Relaxed structures from a DFT study of an O vacancy near the interface of amorphous Al2O3 on amorphous InGaZnO4

They can include metastable forms and reference structures, such as a clean host or a free molecule. Learned potentials proposed many of the starting structures, and made any amorphous part.

A periodic cell (Al52Ga20In20O157Zn20), relaxed in HSE06:
269
Lattice="11 0 0 0 11 0 0 0 25.6374" pbc="T T T"
O 7.565 9.458 0.228
O 0.259 9.899 0.228
Ga 8.298 3.74 0.31
In 2.573 3.953 0.478
Zn 6.918 0.231 0.665
Zn 3.534 0.559 0.667
O 5.702 7.184 0.661
In 9.396 9.063 1.05
Ga 5.68 5.297 1.069
O 8.958 5.318 1.092
In 3.567 7.506 1.065
O 1.379 7.7 1.121
O 5.837 3.227 1.174
In 10.933 6.125 1.153
O 3.827 5.388 1.286
O 3.059 2.225 1.637
O 9.07 2.674 1.633
Zn 10.984 2.885 1.62
O 3.333 9.825 1.587
O 0.386 0.95 1.72
Zn 1.454 9.632 1.822
O 0.897 4.482 2.199
O 5.846 0.324 2.353
O 9.645 7.529 2.533
O 8.789 10.564 2.474
Ga 5.83 2.143 2.591
O 6.353 5.538 2.877
Zn 8.443 5.772 2.962
Ga 10.358 0.281 3.068
O 4.266 7.697 3.066
Ga 2.85 2.042 3.432
Zn 8.879 2.86 3.548
O 0.399 9.715 3.498
In 4.263 9.881 3.462
O 1.067 6.719 3.739
O 7.15 2.124 3.883
O 4.602 2.694 3.9
Zn 4.955 4.693 4.002
Ga 1.315 4.876 3.994
Ga 10.74 7.966 3.964
O 2.922 0.374 4.13
In 7.367 10.93 4.127
In 6.02 7.33 4.224
O 1.623 3.006 4.348
O 9.31 4.561 4.278
Zn 2.886 7.117 4.299
O 6.037 9.377 4.359
O 10.1 1.417 4.484
O 3.18 5.176 4.612
O 7.84 6.825 5.041
Zn 1.612 10.222 5.015
O 2.956 8.863 5.106
Ga 5.684 2.418 5.528
O 8.708 10.047 5.496
Zn 0.204 2.887 5.681
O 6.066 4.265 5.674
O 10.56 8.057 5.76
O 6.501 0.852 5.93
O 0.836 4.902 5.928
In 8.233 4.908 6.021
O 4.977 6.917 6.042
In 2.769 4.077 6.444
In 9.789 0.462 6.487
In 8.584 8.188 6.534
O 4.144 2.375 6.636
O 0.829 10.715 6.727
Zn 0.207 6.515 6.759
In 3.843 8.365 6.918
O 9.918 2.491 7.062
Zn 2.766 0.952 7.159
O 1.559 2.535 7.233
Zn 5.507 5.488 7.236
O 4.142 10.421 7.322
O 9.279 6.292 7.456
O 1.726 7.702 7.606
In 6.399 10.853 7.705
O 7.075 8.84 7.817
Ga 0.832 9.316 7.944
O 8.425 0.523 8.127
In 8.03 2.751 8.098
O 3.991 4.565 8.077
Ga 4.418 2.724 8.579
O 6.125 1.973 8.656
O 10.145 9.1 8.675
In 0.205 2.979 8.832
O 4.298 8.298 9.003
Zn 8.407 5.529 9.075
O 6.173 5.94 9.092
O 3.365 1.167 9.162
Ga 3.925 10.213 9.221
O 2.024 9.75 9.36
O 9.255 3.769 9.543
O 0 1.081 9.624
Zn 2.266 7.586 9.552
In 6.366 8.118 9.639
O 5.725 10.412 9.78
O 1.645 3.908 9.982
In 9.353 10.941 9.955
Zn 1.703 0.489 10.201
Ga 4.769 5.289 10.219
Ga 10.002 7.941 10.169
O 8.323 7.116 10.269
O 4.524 3.442 10.37
O 0.498 6.939 10.383
Zn 6.178 1.279 10.552
O 3.304 6.434 10.665
O 8.081 1.322 10.778
Ga 2.862 3.051 11.169
O 9.796 9.397 11.327
In 1.186 5.34 11.57
In 9.128 2.8 11.694
O 2.186 1.46 11.751
O 3.402 9.372 11.839
O 5.505 5.944 11.88
Ga 4.26 7.525 11.924
O 5.919 8.501 11.929
Zn 7.574 6.277 12.017
O 10.887 3.711 12.126
O 5.25 1.241 12.232
O 8.146 4.516 12.41
Zn 5.022 10.352 12.395
O 2.833 4.321 12.471
O 10.166 1.164 12.885
Ga 0.987 1.305 13.13
Ga 9.817 8.946 13.114
O 8.311 7.763 13.222
Ga 2.31 9.112 13.332
Zn 4.368 4.947 13.374
O 0.573 8.267 13.429
O 3.334 7.336 13.475
O 0.555 5.592 13.629
Ga 5.928 2.061 13.691
O 7.776 2.205 13.838
Ga 6.7 8.45 13.764
Al 10.97 3.978 13.879
O 1.565 10.76 13.933
O 5.868 3.874 13.979
Al 7.764 4.061 14.071
O 6.248 10.193 14.069
O 1.039 2.666 14.342
Al 0.649 6.955 14.646
O 9.498 9.923 14.61
In 9.295 1.055 14.816
O 9.479 3.865 14.849
O 7.48 5.58 15.038
O 3.114 9.208 15.097
O 5.758 7.611 15.212
O 4.156 5.693 15.343
Al 3.673 7.494 15.309
O 5.317 1.457 15.372
O 10.214 7.222 15.612
O 1.999 6.746 15.705
Al 1.968 10.428 15.679
Al 6.184 10.936 15.67
Al 5.848 5.676 15.828
O 3.082 3.407 15.868
Al 1.399 2.544 16.114
Al 2.502 5.056 16.126
Al 8.651 6.478 16.066
Al 9.845 8.957 16.067
O 7.822 0.297 16.232
O 2.236 1.009 16.308
O 10.539 1.883 16.417
Al 4.602 2.753 16.428
O 0.711 4.274 16.404
O 8.204 8.232 16.375
O 0.478 9.652 16.382
Al 9.855 3.577 16.68
O 5.766 4.085 16.769
O 5.539 9.751 16.791
Al 6.521 8.214 16.929
O 8.085 2.786 17.234
O 8.923 5.127 17.204
O 3.971 7.673 17.287
O 6.654 6.388 17.36
Al 7.295 4.293 17.627
O 2.733 10.162 17.676
Al 7.909 1.139 17.783
Al 4.201 9.315 17.846
O 4.303 1.917 17.936
O 2.602 5.236 17.888
O 1.537 2.537 18.111
Al 0.985 9.573 18.094
Al 2.635 1.047 18.154
Al 2.764 6.895 18.355
O 10.288 3.481 18.531
Al 1.125 4.325 18.484
O 1.387 7.943 18.571
O 10.192 9.076 18.562
O 6.494 0.527 18.657
Al 10.899 1.789 18.711
O 6.735 8.489 18.712
O 9.339 0.796 18.754
O 0.87 0.182 18.86
O 0.097 5.748 18.85
Al 7.2 6.773 19.142
Al 9.458 5.035 19.217
O 7.453 4.729 19.332
O 8.934 6.821 19.339
Al 10.693 7.423 19.271
Al 5.12 1.495 19.479
O 4.554 9.345 19.632
Al 9.489 10.286 19.657
Al 6.385 9.959 19.793
O 3.35 0.866 19.889
O 3.472 6.759 19.967
O 1.84 4.268 20.301
O 5.954 6.385 20.355
O 0.442 1.888 20.492
O 5.979 2.795 20.46
O 7.999 10.162 20.506
Al 0.971 0.175 20.743
Al 6.148 4.619 20.785
Al 4.854 7.762 20.75
O 5.576 0.345 20.889
O 9.767 4.704 20.948
O 2.068 9.742 20.86
Al 2.936 5.463 21.028
O 0.113 7.455 20.995
Al 3.757 10.454 20.954
O 10.439 10.347 21.095
Al 1.303 3.028 21.441
O 6.205 8.781 21.459
O 4.364 4.566 21.628
Al 6.593 1.659 21.818
Al 0.066 5.767 21.805
Al 1.664 8.154 21.77
O 3.624 8.258 22.014
Al 7.592 9.618 22.134
O 8.254 2.343 22.25
O 1.837 6.276 22.151
O 7.179 4.85 22.304
Al 8.864 4.197 22.389
O 2.679 2.451 22.483
O 0.996 0.424 22.556
O 0.452 3.983 22.631
O 3.865 10.939 22.762
Al 4.133 3.357 22.903
Al 10.602 10.218 22.88
O 6.993 0.103 23.012
O 9.05 9.067 22.996
O 5.6 2.388 23.128
O 9.793 5.931 23.088
Al 2.461 0.854 23.302
O 0.749 8.821 23.276
O 5.034 6.454 23.62
Al 4.145 7.917 23.637
Al 6.575 5.752 23.711
Al 5.349 10.837 23.733
Al 9.28 7.451 23.758
Al 8.693 1.718 23.863
O 9.982 0.523 24.182
O 9.308 3.539 24.198
O 7.583 7.151 24.194
Al 0.094 3.925 24.317
O 5.362 9.131 24.251
O 4.051 3.469 24.673
O 2.828 8.049 24.771
O 2.136 0.542 24.963
Al 5.71 2.647 25.017
Al 1.034 8.38 25.011
O 6.684 4.601 25.099
O 5.195 0.81 25.228
O 7.501 1.959 25.18
O 0.987 5.122 25.224
O 10.255 7.65 25.234
Al 6.551 8.207 25.19
O 0.559 2.566 25.333
Al 0.425 0.735 25.486

A periodic cell (Al52Ga20In20O157Zn20), relaxed in HSE06:
269
Lattice="11 0 0 0 11 0 0 0 25.6374" pbc="T T T"
O 7.569 9.449 0.242
O 0.262 9.898 0.24
Ga 8.299 3.731 0.303
In 2.583 3.958 0.48
Zn 6.905 0.22 0.666
Zn 3.534 0.558 0.687
O 5.715 7.169 0.667
Ga 5.686 5.292 1.093
O 8.967 5.309 1.08
In 10.94 6.127 1.15
In 3.581 7.511 1.081
O 1.385 7.697 1.12
In 9.4 9.059 1.069
O 5.835 3.227 1.189
O 3.833 5.389 1.305
O 3.043 2.236 1.645
O 9.066 2.674 1.632
Zn 10.98 2.884 1.621
O 3.337 9.808 1.587
O 0.386 0.953 1.733
Zn 1.459 9.625 1.832
O 0.877 4.482 2.215
O 5.818 0.308 2.34
O 8.801 10.559 2.496
Ga 5.814 2.124 2.595
O 9.64 7.508 2.551
O 6.377 5.544 2.917
Zn 8.46 5.729 2.944
Ga 10.368 0.285 3.09
O 4.318 7.697 3.075
Ga 2.825 2.06 3.442
Zn 8.85 2.845 3.54
O 0.399 9.711 3.502
In 4.288 9.88 3.457
O 1.108 6.745 3.716
O 7.142 2.08 3.873
O 4.591 2.692 3.901
Zn 4.971 4.687 4.03
Ga 1.326 4.907 3.987
Ga 10.75 7.952 3.971
O 2.924 0.377 4.092
In 7.392 10.925 4.151
O 9.226 4.536 4.321
Zn 2.931 7.126 4.309
In 6.074 7.341 4.276
O 1.621 3.034 4.4
O 6.061 9.383 4.377
O 10.108 1.442 4.495
O 3.184 5.178 4.601
Zn 1.637 10.219 4.989
O 2.992 8.878 5.105
O 7.863 6.861 5.206
Ga 5.614 2.365 5.547
O 8.75 10.069 5.524
Zn 0.069 2.993 5.678
O 6.053 4.188 5.712
O 10.584 8.038 5.759
O 6.481 0.832 5.936
O 0.787 4.958 5.918
O 4.951 6.897 6.033
In 8.14 4.886 6.072
In 2.704 4.045 6.391
In 9.803 0.499 6.514
O 4.053 2.329 6.608
In 8.669 8.249 6.64
O 0.894 10.784 6.703
Zn 0.279 6.571 6.852
In 3.867 8.373 6.935
O 9.733 2.541 7.062
Zn 2.67 0.961 7.155
O 1.426 2.576 7.218
Zn 5.455 5.474 7.247
O 4.142 10.427 7.332
O 1.787 7.777 7.617
In 6.367 10.816 7.694
O 7.049 8.819 7.836
Ga 0.889 9.389 7.933
O 3.912 4.54 8.014
O 9.658 6.77 8.03
O 8.409 0.419 8.145
In 8.107 2.527 8.47
Ga 4.364 2.755 8.548
O 6.099 2.045 8.596
O 10.193 9.29 8.607
In 0.193 3.079 8.844
Zn 8.333 5.529 8.89
O 4.297 8.334 9.039
O 3.322 1.216 9.123
O 6.071 5.923 9.092
Ga 3.914 10.249 9.227
O 2.03 9.82 9.378
O 10.939 1.171 9.625
O 9.299 3.865 9.552
Zn 2.255 7.639 9.595
In 6.349 8.081 9.659
Ga 9.938 7.778 9.805
O 5.7 10.491 9.784
O 1.658 3.946 9.991
In 9.383 10.893 9.983
Zn 1.659 0.57 10.158
O 8.212 7.07 10.245
Ga 4.751 5.291 10.282
O 4.51 3.442 10.36
O 0.508 6.993 10.385
Zn 6.119 1.327 10.536
O 8.082 1.492 10.559
O 3.29 6.449 10.686
Ga 2.849 3.072 11.18
O 9.711 9.261 11.19
In 1.189 5.389 11.562
O 2.186 1.467 11.739
In 9.146 2.815 11.723
O 5.49 5.946 11.921
Ga 4.246 7.534 11.944
O 5.9 8.512 11.931
O 3.389 9.376 11.853
Zn 7.59 6.26 11.98
O 10.906 3.722 12.126
O 5.267 1.237 12.239
O 8.124 4.498 12.409
Zn 5.016 10.348 12.395
O 2.835 4.337 12.477
O 10.151 1.142 12.81
Ga 9.794 8.877 12.982
Ga 0.976 1.299 13.106
O 8.29 7.72 13.217
Ga 2.287 9.116 13.332
Zn 4.367 4.943 13.399
O 0.559 8.263 13.409
O 3.314 7.338 13.489
O 0.575 5.593 13.622
Ga 5.933 2.051 13.704
O 7.789 2.189 13.809
Ga 6.694 8.435 13.758
Al 10.983 3.987 13.882
O 1.534 10.763 13.934
O 5.867 3.856 13.994
Al 7.757 4.059 14.072
O 6.243 10.182 14.072
O 1.026 2.648 14.326
O 9.481 9.899 14.482
Al 0.65 6.958 14.632
In 9.298 1.023 14.78
O 9.475 3.872 14.831
O 7.465 5.569 15.047
O 3.077 9.204 15.104
O 5.748 7.608 15.216
O 4.146 5.689 15.349
Al 3.655 7.492 15.316
O 5.327 1.451 15.384
O 10.199 7.208 15.574
O 1.983 6.74 15.713
Al 1.932 10.422 15.684
Al 6.186 10.923 15.673
Al 5.838 5.681 15.841
O 3.074 3.396 15.862
Al 9.819 8.952 15.941
Al 1.385 2.532 16.101
Al 2.487 5.046 16.122
Al 8.643 6.47 16.06
O 7.837 0.269 16.22
O 2.221 1 16.309
O 8.201 8.238 16.348
O 10.52 1.871 16.375
Al 4.595 2.75 16.433
O 0.701 4.26 16.38
O 0.416 9.661 16.378
Al 9.845 3.563 16.664
O 5.754 4.087 16.783
O 5.526 9.747 16.795
Al 6.521 8.218 16.927
O 8.077 2.774 17.214
O 8.92 5.119 17.199
O 3.959 7.666 17.286
O 6.658 6.395 17.361
Al 7.295 4.281 17.624
O 2.7 10.147 17.67
Al 7.917 1.126 17.771
Al 4.178 9.311 17.841
O 4.289 1.907 17.935
O 2.588 5.224 17.885
O 1.521 2.53 18.108
Al 0.941 9.563 18.097
Al 2.617 1.035 18.155
Al 2.75 6.886 18.35
O 10.279 3.47 18.522
Al 1.12 4.316 18.493
O 6.495 0.526 18.648
O 1.373 7.932 18.558
O 10.201 9.074 18.639
Al 10.895 1.786 18.738
O 6.746 8.492 18.71
O 9.337 0.797 18.761
O 0.864 0.18 18.87
O 0.093 5.736 18.861
Al 7.2 6.774 19.14
Al 9.453 5.025 19.221
O 7.453 4.715 19.33
O 8.932 6.807 19.344
Al 10.688 7.416 19.286
Al 5.115 1.489 19.474
O 4.549 9.338 19.626
Al 9.484 10.294 19.683
Al 6.382 9.957 19.789
O 3.341 0.855 19.888
O 3.464 6.754 19.962
O 1.844 4.258 20.305
O 5.951 6.378 20.348
O 0.443 1.886 20.506
O 5.973 2.788 20.46
O 7.987 10.173 20.519
Al 4.849 7.756 20.745
Al 0.97 0.168 20.756
Al 6.147 4.612 20.782
O 5.569 0.338 20.883
O 2.063 9.733 20.87
O 9.766 4.692 20.954
Al 2.936 5.459 21.029
O 0.114 7.441 21.009
Al 3.754 10.446 20.956
O 10.428 10.368 21.123
Al 1.312 3.023 21.452
O 6.201 8.773 21.456
O 4.365 4.564 21.628
Al 6.586 1.651 21.817
Al 0.068 5.755 21.814
Al 1.664 8.145 21.78
O 3.626 8.249 22.016
Al 7.585 9.611 22.14
O 1.842 6.267 22.158
O 8.249 2.333 22.251
O 7.177 4.845 22.305
Al 8.859 4.185 22.39
O 2.686 2.446 22.492
O 1.004 0.42 22.57
O 0.46 3.979 22.638
O 3.866 10.93 22.766
Al 4.138 3.358 22.907
Al 10.601 10.217 22.897
O 6.986 0.097 23.017
O 9.045 9.06 23.003
O 5.602 2.386 23.131
O 9.797 5.922 23.099
Al 2.467 0.85 23.314
O 0.749 8.817 23.286
O 5.035 6.445 23.625
Al 4.15 7.909 23.641
Al 6.577 5.744 23.718
Al 5.346 10.829 23.742
Al 9.284 7.445 23.765
Al 8.688 1.707 23.865
O 9.979 0.516 24.191
O 9.307 3.529 24.194
O 7.587 7.141 24.2
Al 0.092 3.92 24.321
O 5.368 9.121 24.258
O 4.056 3.472 24.677
O 2.836 8.044 24.777
O 2.14 0.543 24.977
Al 5.712 2.648 25.021
Al 1.042 8.38 25.019
O 6.685 4.59 25.105
O 5.189 0.81 25.23
O 7.498 1.952 25.184
O 0.993 5.113 25.231
O 10.256 7.65 25.244
Al 6.56 8.197 25.198
O 0.55 2.56 25.338
Al 0.426 0.733 25.497

A periodic cell (Al52Ga20In20O157Zn20, charge +1, net moment 1 μB), relaxed in HSE06:
269
Lattice="11 0 0 0 11 0 0 0 25.6374" pbc="T T T"
O 7.517 9.5 0.236
O 0.261 9.882 0.21
Ga 8.271 3.71 0.328
In 2.502 3.883 0.484
Zn 6.996 0.323 0.746
Zn 3.525 0.568 0.701
O 5.65 7.206 0.655
Ga 5.74 5.313 0.98
In 9.37 9.052 0.98
O 8.944 5.266 1.148
In 3.542 7.495 1.074
O 1.373 7.691 1.126
O 5.895 3.252 1.167
In 10.925 6.108 1.185
O 3.846 5.298 1.354
Zn 10.941 2.852 1.611
O 0.363 0.923 1.703
O 3.013 2.19 1.687
O 9.015 2.602 1.662
O 3.334 9.868 1.702
Zn 1.434 9.615 1.81
O 0.885 4.432 2.158
O 8.791 10.524 2.433
O 6.132 0.581 2.519
O 9.559 7.563 2.491
Ga 5.948 2.398 2.749
O 6.264 5.5 2.82
Ga 10.346 0.237 3.041
Zn 8.405 5.804 2.975
O 4.097 7.569 3.103
Zn 4.276 4.778 3.242
Ga 2.876 2.046 3.504
O 0.389 9.691 3.511
Zn 8.944 2.837 3.563
In 4.118 9.756 3.625
O 0.835 6.639 3.688
O 4.543 2.895 3.87
Ga 10.609 7.978 3.959
In 7.327 10.694 4.045
O 7.107 2.893 4.108
Ga 0.859 4.782 4.059
O 9.762 4.528 4.158
In 5.926 7.099 4.207
O 1.507 2.956 4.311
Zn 2.616 7.067 4.266
O 5.961 9.182 4.289
O 2.957 0.414 4.372
O 10.022 1.342 4.482
O 2.973 5.187 4.577
O 7.874 6.572 4.9
Zn 1.532 10.202 5.074
O 2.851 8.777 5.154
O 8.658 9.868 5.398
Ga 6.021 2.577 5.64
Zn 0.285 2.611 5.739
O 6.676 0.841 5.78
O 10.485 7.963 5.767
In 8.745 4.762 5.964
O 0.769 4.861 6.082
O 5.049 6.747 6.089
In 9.627 0.388 6.394
In 2.794 4.116 6.377
In 8.485 8.013 6.436
O 4.354 2.489 6.526
O 6.955 3.908 6.75
O 0.623 10.677 6.689
Zn 0.284 6.551 6.832
Zn 3.057 0.99 6.883
O 9.696 2.747 6.924
In 3.871 8.232 6.904
O 1.646 2.457 7.171
O 4.241 10.362 7.187
Zn 5.671 5.418 7.351
O 9.219 6.173 7.445
O 1.706 7.723 7.648
In 6.418 10.778 7.563
O 7.049 8.75 7.735
O 4.021 4.562 8.017
Ga 0.817 9.362 7.971
O 8.446 0.426 8.091
In 8.066 2.539 8.419
Ga 4.46 2.764 8.548
O 6.115 1.896 8.634
In 0.21 3.117 8.723
O 10.181 9.131 8.796
O 3.438 1.173 8.994
O 4.3 8.303 8.956
Ga 3.952 10.226 9.107
Zn 8.384 5.608 9.171
O 6.244 5.933 9.199
O 2.066 9.829 9.307
O 10.977 1.201 9.487
O 9.258 3.885 9.469
Zn 2.295 7.597 9.587
In 6.379 8.164 9.649
O 5.766 10.371 9.69
Zn 1.736 0.651 9.974
O 1.6 3.975 9.973
In 9.45 10.945 9.977
Ga 4.834 5.297 10.324
O 8.346 7.19 10.326
Ga 10.039 7.986 10.282
O 4.516 3.46 10.356
Zn 6.187 1.179 10.526
O 8.135 1.492 10.539
O 0.531 6.97 10.451
O 3.386 6.46 10.661
Ga 2.835 3.117 11.147
O 9.8 9.453 11.415
O 2.165 1.49 11.632
In 1.098 5.33 11.635
In 9.136 2.78 11.816
O 3.405 9.343 11.842
O 5.932 8.509 11.949
O 5.527 5.941 11.981
Ga 4.277 7.528 11.959
Zn 7.598 6.32 12.074
O 5.284 1.203 12.199
O 10.896 3.679 12.255
O 8.139 4.536 12.404
Zn 4.975 10.335 12.447
O 2.811 4.351 12.475
O 10.138 1.072 12.818
Ga 0.972 1.28 13.019
Ga 9.821 9.001 13.206
O 8.327 7.796 13.282
Ga 2.3 9.087 13.32
Zn 4.351 4.945 13.412
O 3.317 7.325 13.49
O 0.558 8.283 13.469
Ga 5.93 2.043 13.663
O 7.79 2.184 13.729
O 0.499 5.626 13.66
Ga 6.7 8.464 13.789
O 1.589 10.765 13.866
O 5.868 3.849 13.983
Al 0.04 3.986 14.067
Al 7.746 4.066 14.06
O 6.236 10.203 14.082
O 1.025 2.537 14.317
Al 0.626 6.982 14.692
O 9.516 9.956 14.715
In 9.312 1.076 14.818
O 9.426 3.773 14.855
O 7.482 5.586 15.039
O 3.129 9.223 15.086
O 5.749 7.612 15.225
O 5.312 1.466 15.349
O 4.146 5.695 15.349
Al 3.663 7.503 15.316
Al 1.972 10.451 15.611
O 1.996 6.764 15.725
O 10.219 7.25 15.694
Al 6.174 10.949 15.68
O 3.082 3.409 15.839
Al 5.843 5.693 15.827
Al 1.419 2.525 16.075
O 0.671 4.266 16.087
Al 2.465 5.05 16.092
Al 8.638 6.509 16.077
O 7.803 0.358 16.222
Al 9.858 8.984 16.2
O 2.261 1 16.303
Al 4.607 2.767 16.406
O 8.184 8.254 16.385
O 0.535 9.662 16.363
O 10.549 1.877 16.469
Al 9.832 3.574 16.675
O 5.768 4.097 16.758
O 5.54 9.758 16.801
Al 6.511 8.22 16.936
O 8.934 5.143 17.201
O 8.091 2.816 17.267
O 3.963 7.671 17.297
O 6.66 6.387 17.363
Al 7.289 4.327 17.623
O 2.769 10.187 17.719
Al 7.897 1.163 17.788
O 4.317 1.941 17.924
O 2.522 5.22 17.861
Al 4.212 9.311 17.862
Al 2.659 1.064 18.138
O 1.551 2.578 18.061
Al 1.04 9.599 18.063
Al 2.737 6.883 18.337
O 10.336 3.516 18.501
O 10.167 9.096 18.453
Al 10.899 1.788 18.633
Al 1.155 4.305 18.634
O 1.379 7.963 18.57
O 6.491 0.539 18.663
O 9.332 0.808 18.744
O 6.717 8.489 18.721
O 0.871 0.198 18.832
O 0.123 5.753 18.886
Al 7.199 6.78 19.148
Al 9.461 5.056 19.197
Al 10.696 7.442 19.246
O 7.455 4.755 19.332
O 8.942 6.844 19.311
Al 5.124 1.52 19.474
O 4.555 9.355 19.649
Al 9.488 10.289 19.621
Al 6.383 9.969 19.796
O 3.353 0.906 19.888
O 3.459 6.742 19.95
O 1.874 4.245 20.345
O 0.454 1.909 20.447
O 5.947 6.395 20.362
O 5.975 2.813 20.472
O 8.006 10.156 20.495
Al 0.975 0.195 20.711
Al 4.844 7.774 20.742
Al 6.149 4.631 20.789
O 5.576 0.362 20.889
O 9.76 4.717 20.927
O 2.083 9.77 20.861
Al 3.768 10.496 20.948
O 0.1 7.491 20.978
Al 2.944 5.478 21.06
O 10.455 10.339 21.055
Al 1.289 3.005 21.473
O 6.198 8.79 21.468
O 4.366 4.58 21.667
Al 6.583 1.672 21.827
Al 0.04 5.793 21.781
Al 1.661 8.171 21.753
O 3.604 8.225 22.012
O 1.803 6.281 22.141
Al 7.588 9.632 22.129
O 8.249 2.357 22.25
O 7.186 4.865 22.295
Al 8.873 4.207 22.383
O 0.985 0.454 22.535
O 2.668 2.462 22.523
O 0.405 3.972 22.626
Al 10.605 10.223 22.849
O 3.871 10.948 22.767
Al 4.127 3.366 22.936
O 6.992 0.115 23.016
O 9.055 9.081 22.986
O 9.766 5.941 23.065
O 5.583 2.374 23.154
Al 2.455 0.845 23.303
O 0.757 8.835 23.265
O 5.03 6.463 23.647
Al 4.135 7.923 23.637
Al 6.585 5.782 23.686
Al 9.269 7.461 23.742
Al 5.352 10.856 23.759
Al 8.694 1.724 23.855
O 9.984 0.527 24.174
O 9.302 3.542 24.218
O 7.572 7.188 24.204
O 5.332 9.145 24.249
Al 0.081 3.931 24.319
O 4.044 3.468 24.714
O 2.823 8.042 24.786
O 2.141 0.527 24.969
Al 5.693 2.617 25.043
Al 1.024 8.364 24.996
O 6.704 4.638 25.071
O 7.502 1.969 25.172
O 0.979 5.132 25.216
O 10.255 7.629 25.215
Al 6.521 8.24 25.191
O 5.202 0.799 25.285
O 0.57 2.564 25.331
Al 0.423 0.72 25.47
